Relaxed crystal structures

FeF3 (P63/mmc), relaxed in r2SCAN+U:
{"group": "P6_3/mmc", "cell": {"a": 5.182, "c": 4.951}, "sites": [["Fe", "2c", "1/3", "2/3", 0.25], ["F", "6g", 0.5, 0, 0]]}

FeF2 (I-42d), relaxed in r2SCAN+U:
{"group": "I-42d", "cell": {"a": 5.447, "c": 10.328}, "sites": [["Fe", "4a", 0, 0, 0], ["F", "8d", 0.1005, 0.25, 0.125]]}
